Relaxed structures: Ba2LuWO6

Films of Ba2LuWO6 with (110) faces were cut to different thicknesses. Each has the bulk's composition, and bare surfaces. The in-plane lattice was held at the bulk's, and all atoms relaxed.

The (110) surface of Ba2LuWO6 (Fm-3m), 5.9 Å film, relaxed in r2SCAN:
20
Lattice="8.3239 0 0 0 5.8859 0 0 0 18.6997" pbc="T T F"
O 0 1.508 6.826
O 0 4.378 6.826
Ba 1.963 0 7.833
Ba 6.361 0 7.833
W 0 2.943 7.887
Lu 4.162 2.943 7.919
O 1.951 2.943 8.071
O 6.372 2.943 8.071
O 4.162 1.334 9.172
O 4.162 4.552 9.172
O 0 1.609 9.528
O 0 4.277 9.528
O 2.21 0 10.629
O 6.113 0 10.629
Lu 0 0 10.78
W 4.162 0 10.812
Ba 2.199 2.943 10.867
Ba 6.125 2.943 10.867
O 4.162 1.435 11.873
O 4.162 4.451 11.873

The (110) surface of Ba2LuWO6 (Fm-3m), 5.9 Å film, relaxed in PBEsol:
20
Lattice="8.2775 0 0 0 5.8531 0 0 0 18.6997" pbc="T T F"
O 0 1.477 6.839
O 0 4.376 6.839
Ba 1.936 0 7.873
Ba 6.341 0 7.873
W 0 2.927 7.893
Lu 4.139 2.927 7.909
O 1.953 2.927 8.063
O 6.324 2.927 8.063
O 4.139 1.326 9.168
O 4.139 4.527 9.168
O 0 1.601 9.532
O 0 4.252 9.532
O 2.185 0 10.637
O 6.092 0 10.637
Lu 0 0 10.79
W 4.139 0 10.806
Ba 2.203 2.927 10.826
Ba 6.075 2.927 10.826
O 4.139 1.45 11.86
O 4.139 4.404 11.86

The (110) surface of Ba2LuWO6 (Fm-3m), 8.8 Å film, relaxed in r2SCAN:
30
Lattice="8.3239 0 0 0 5.8859 0 0 0 21.6266" pbc="T T F"
O 0 1.518 6.643
O 0 4.368 6.643
W 0 2.943 7.727
Ba 1.88 0 7.788
Ba 6.444 0 7.788
O 1.969 2.943 7.928
O 6.355 2.943 7.928
Lu 4.162 2.943 8.009
O 0 1.562 9.302
O 0 4.324 9.302
O 4.162 1.386 9.36
O 4.162 4.5 9.36
Lu 0 0 10.813
O 2.241 0 10.813
W 4.162 0 10.813
O 6.082 0 10.813
Ba 1.973 2.943 10.813
Ba 6.351 2.943 10.813
O 4.162 1.386 12.267
O 0 1.562 12.324
O 0 4.324 12.324
O 4.162 4.5 12.267
Lu 4.162 2.943 13.618
O 1.969 2.943 13.699
O 6.355 2.943 13.699
Ba 1.88 0 13.838
Ba 6.444 0 13.838
W 0 2.943 13.899
O 0 1.518 14.984
O 0 4.368 14.984

The (110) surface of Ba2LuWO6 (Fm-3m), 8.8 Å film, relaxed in PBEsol:
30
Lattice="8.2775 0 0 0 5.8531 0 0 0 21.6266" pbc="T T F"
O 0 1.48 6.664
O 0 4.373 6.664
W 0 2.927 7.739
Ba 1.846 0 7.832
Ba 6.432 0 7.832
O 1.976 2.927 7.909
O 6.302 2.927 7.909
Lu 4.139 2.927 8.027
O 0 1.562 9.31
O 0 4.291 9.31
O 4.139 1.388 9.389
O 4.139 4.465 9.389
Lu 0 0 10.813
O 2.204 0 10.813
W 4.139 0 10.813
O 6.074 0 10.813
Ba 1.952 2.927 10.813
Ba 6.326 2.927 10.813
O 4.139 1.388 12.238
O 4.139 4.465 12.238
O 0 1.562 12.316
O 0 4.291 12.316
Lu 4.139 2.927 13.6
O 1.976 2.927 13.717
O 6.302 2.927 13.717
Ba 1.846 0 13.794
Ba 6.432 0 13.794
W 0 2.927 13.887
O 0 1.48 14.963
O 0 4.373 14.963

The (110) surface of Ba2LuWO6 (Fm-3m), 11.7 Å film, relaxed in r2SCAN:
40
Lattice="8.3239 0 0 0 5.8859 0 0 0 24.5535" pbc="T T F"
O 0 1.513 6.683
O 0 4.373 6.683
Ba 1.872 0 7.794
Ba 6.452 0 7.794
W 0 2.943 7.768
O 1.979 2.943 7.935
Lu 4.162 2.943 7.941
O 6.345 2.943 7.935
O 0 1.578 9.344
O 0 4.308 9.344
O 4.162 1.413 9.359
O 4.162 4.473 9.359
Lu 0 0 10.837
O 2.212 0 10.754
W 4.162 0 10.754
O 6.112 0 10.754
Ba 2.018 2.943 10.784
Ba 6.305 2.943 10.784
O 4.162 1.384 12.147
O 4.162 4.501 12.147
O 0 1.558 12.406
O 0 4.327 12.406
Lu 4.162 2.943 13.717
Ba 2.144 0 13.77
Ba 6.18 0 13.77
W 0 2.943 13.8
O 1.95 2.943 13.8
O 6.374 2.943 13.8
O 4.162 1.365 15.21
O 0 1.53 15.194
O 0 4.356 15.194
O 4.162 4.521 15.21
Lu 0 0 16.612
O 2.183 0 16.618
O 6.141 0 16.618
W 4.162 0 16.785
Ba 2.29 2.943 16.76
Ba 6.034 2.943 16.76
O 4.162 1.43 17.871
O 4.162 4.456 17.871

The (110) surface of Ba2LuWO6 (Fm-3m), 11.7 Å film, relaxed in PBEsol:
40
Lattice="8.2775 0 0 0 5.8531 0 0 0 24.5535" pbc="T T F"
O 0 1.48 6.707
O 0 4.373 6.707
W 0 2.927 7.786
Ba 1.841 0 7.857
Ba 6.436 0 7.857
O 1.977 2.927 7.935
O 6.301 2.927 7.935
Lu 4.139 2.927 7.959
O 4.139 1.415 9.377
O 0 1.573 9.358
O 0 4.28 9.358
O 4.139 4.438 9.377
O 2.188 0 10.758
W 4.139 0 10.761
O 6.09 0 10.758
Ba 2.004 2.927 10.791
Ba 6.273 2.927 10.791
Lu 0 0 10.856
O 4.139 1.376 12.155
O 4.139 4.477 12.155
O 0 1.55 12.398
O 0 4.303 12.398
Lu 4.139 2.927 13.697
Ba 2.134 0 13.762
Ba 6.143 0 13.762
W 0 2.927 13.792
O 1.951 2.927 13.796
O 6.326 2.927 13.796
O 4.139 1.354 15.196
O 0 1.511 15.177
O 0 4.342 15.177
O 4.139 4.5 15.196
Lu 0 0 16.594
O 2.162 0 16.619
O 6.116 0 16.619
Ba 2.297 2.927 16.697
Ba 5.98 2.927 16.697
W 4.139 0 16.768
O 4.139 1.447 17.846
O 4.139 4.406 17.846
